Relaxed surfaces of BeSiAsP (Pmm2)

Miller indices refer to the conventional cell with roughly a = 3.7 Å, b = 3.7 Å, c = 5.2 Å. A slab's termination, or an adsorbate's site, needn't be the most stable one. Unless it was free, the lattice is the bulk crystal's, which may come from another functional.

A (001) slab (6 As, 6 Be, 6 P and 6 Si atoms), relaxed in r2SCAN with the first 8 atoms held:
24
Lattice="3.6954 0 0 0 7.3453 0 0 0 28.2921" pbc="T T F"
Be 0 0 12.165
Be 0 3.673 12.165
P 1.848 0 13.321
P 1.848 3.673 13.321
Si 1.848 1.836 14.679
Si 1.848 5.509 14.679
As 0 1.836 16.127
As 0 5.509 16.127
Be 0 4.451 7.596
Be 0 6.568 7.596
P 1.848 0.06 8.097
P 1.848 3.612 8.095
Si 1.848 5.508 9.395
Si 1.848 1.837 9.484
As 0 1.835 10.923
As 0 5.51 10.892
Be 0 3.673 17.31
Be 0 -0.001 17.475
P 1.848 3.673 18.383
P 1.848 -0.001 18.708
Si 1.848 2.004 19.892
Si 1.848 5.341 19.893
As 0 2.403 21.376
As 0 4.944 21.378

A (010) slab (8 As, 8 Be, 8 P and 8 Si atoms), relaxed in r2SCAN:
32
Lattice="3.6954 0 0 0 10.4505 0 0 0 28.5705" pbc="T T F"
As 0 9.2 6.556
Si 1.848 8.203 7.468
P 1.848 1.157 8.65
Be 0 0.089 8.741
P 1.848 6.432 8.837
Be 0 5.434 9.094
Si 1.848 2.368 10.477
As 0 3.843 10.561
As 0 9.16 10.57
Si 1.848 7.733 10.779
P 1.848 1.133 12.414
Be 0 5.127 12.441
Be 0 10.432 12.431
P 1.848 6.284 12.505
Si 1.848 2.447 14.253
As 0 3.897 14.305
Si 1.848 7.673 14.317
As 0 9.122 14.266
P 1.848 1.059 16.066
Be 0 5.207 16.139
Be 0 10.353 16.13
P 1.848 6.359 16.157
Si 1.848 2.508 17.792
As 0 3.935 18
As 0 9.068 18.009
Si 1.848 7.593 18.093
Be 0 0.208 19.477
P 1.848 1.207 19.734
Be 0 5.314 19.83
P 1.848 6.382 19.921
Si 1.848 2.978 21.103
As 0 3.974 22.015

A (001) slab (6 As, 6 Be, 6 P and 6 Si atoms), relaxed in r2SCAN with the first 10 atoms held:
24
Lattice="5.21 0 0 0.0322 5.2099 0 0 0 29.5557" pbc="T T F"
Be 0 0 12.165
Be 2.621 2.605 12.165
P 1.311 1.302 13.321
P 3.932 3.907 13.321
Si 2.605 0 14.679
Si 0.016 2.605 14.679
As 3.916 1.302 16.127
As 1.327 3.907 16.127
Be 0 0 17.39
Be 2.621 2.605 17.39
Be 0 0 7.9
P 1.411 1.402 8.049
P 3.831 3.808 8.049
Si 2.605 0 9.441
Si 0.016 2.605 9.441
As 3.913 1.305 10.906
As 1.329 3.905 10.906
P 1.315 1.307 18.545
P 3.927 3.903 18.545
Si 2.605 0 19.914
Si 0.016 2.605 19.914
As 4.071 1.146 21.419
As 1.171 4.064 21.419
Be 2.621 2.605 21.533

A (112) slab (7 As, 7 Be, 7 P and 7 Si atoms), relaxed in r2SCAN with the first 12 atoms held:
28
Lattice="5.21 0 0 -0.0322 7.3788 0 0 0 25.0843" pbc="T T F"
P 3.899 1.745 10.629
Be 0 0.006 10.735
Si -0.016 3.625 10.665
As 3.883 5.571 10.766
Si 2.605 1.786 12.51
P 1.278 7.284 12.474
As 1.294 3.731 12.61
Be 2.589 5.546 12.58
P 3.899 5.445 14.319
Be 0 3.707 14.425
Si -0.016 7.326 14.355
As 3.916 1.892 14.455
As 3.77 1.905 6.73
P 3.779 5.457 6.914
Si 4.779 0.024 7.413
Be 4.906 3.681 7.413
Be 2.67 1.849 8.81
P 1.304 3.56 8.787
Si 2.558 5.452 8.804
As 1.331 0.056 8.909
P 1.361 3.608 16.146
Si 2.628 5.496 16.232
As 1.338 0.056 16.319
Be 2.655 1.875 16.322
Si 4.899 3.58 17.618
Be 4.839 7.376 17.702
P 3.869 1.792 18.187
As 3.769 5.501 18.3

A (011) slab (5 As, 5 Be, 5 P and 5 Si atoms), relaxed in r2SCAN with the first 4 atoms held:
20
Lattice="3.6954 0 0 0 6.3868 0 0 0 26.7315" pbc="T T F"
Si 1.848 1.008 12.949
Be 0 4.282 13.006
P 1.848 5.228 13.671
As 0 2.193 13.782
Si 1.848 5.256 6.756
Be 0 2.142 7.403
P 1.848 3.147 7.676
As 0 6.383 7.686
Be 0 0.037 9.985
Si 1.848 3.126 9.965
P 1.848 0.963 10.661
As 0 4.329 10.766
Be 0 2.235 16.018
Si 1.848 5.304 15.961
P 1.848 3.162 16.629
As 0 0.139 16.83
Si 1.848 3.094 18.916
P 1.848 0.842 19.243
Be 0 6.196 19.191
As 0 4.069 19.995

A (102) slab (14 As, 14 Be, 14 P and 14 Si atoms), relaxed in r2SCAN with the first 24 atoms held:
56
Lattice="7.3453 0 0 0 9.0514 0 0 0 27.904" pbc="T T F"
P 0 6.87 11.207
P 3.673 6.87 11.207
Be 0 9.046 11.329
Be 3.673 9.046 11.329
Si 1.836 6.087 12.315
Si 5.509 6.087 12.315
As 1.836 3.742 12.431
As 5.509 3.742 12.431
P 0 0.836 13.34
P 3.673 0.836 13.34
Be 0 3.012 13.463
Be 3.673 3.012 13.463
Si 1.836 0.053 14.448
Si 5.509 0.053 14.448
As 1.836 6.759 14.564
As 5.509 6.759 14.564
P 0 3.854 15.473
P 3.673 3.854 15.473
Be 0 6.03 15.596
Be 3.673 6.03 15.596
Si 1.836 3.07 16.581
Si 5.509 3.07 16.581
As 1.836 0.725 16.697
As 5.509 0.725 16.697
P 0 0.7 6.774
P 3.673 0.699 6.775
Be 0 2.45 7.728
Be 3.673 2.45 7.729
As 1.836 6.661 7.852
As 5.51 6.66 7.851
Si 1.836 8.97 7.95
Si 5.509 8.969 7.95
P 0 3.913 9.154
P 3.673 3.914 9.154
Be 0 6.141 9.154
Be 3.673 6.142 9.155
As 1.837 0.665 10.246
As 5.509 0.665 10.245
Si 1.836 3 10.219
Si 5.509 2.999 10.219
P 0.01 6.874 17.554
P 3.692 6.879 17.71
Be -0.001 9.049 17.706
Be 3.67 9.043 17.746
Si 1.785 6.169 18.76
Si 5.601 6.184 18.802
As 1.86 3.796 18.852
As 5.491 3.809 18.853
Be 3.674 2.756 19.45
Be 0.001 2.888 19.411
P 7.236 0.862 19.732
P 3.738 0.687 19.855
Si 1.737 9.03 20.546
As 1.283 6.763 21.039
As 6.1 6.764 21.06
Si 5.619 0.171 21.289

A (021) slab (7 As, 7 Be, 7 P and 7 Si atoms), relaxed in r2SCAN with the first 10 atoms held:
28
Lattice="3.6954 0 0 0 11.077 0 0 0 25.5882" pbc="T T F"
P 1.848 10.959 10.788
Si 1.848 6.701 11.238
As 0 8.067 11.718
Be 0 3.72 12.137
P 1.848 4.811 12.521
Si 1.848 0.553 12.971
As 0 1.919 13.451
Be 0 8.65 13.87
P 1.848 9.741 14.253
Si 1.848 5.483 14.703
P 1.848 1.27 7.281
Be 0 0.276 7.379
Si 1.848 7.929 7.779
As 0 9.259 8.156
Be 0 4.997 9
P 1.848 6.043 9.026
Si 1.848 1.73 9.411
As 0 3.078 9.985
Be 0 9.893 10.448
As 0 6.858 15.227
Be 0 2.359 15.693
P 1.848 3.545 15.946
Si 1.848 10.402 16.447
As 0 0.61 17.158
Be 0 7.439 17.461
P 1.848 8.425 17.536
Si 1.848 4.687 17.842
As 0 5.487 18.967
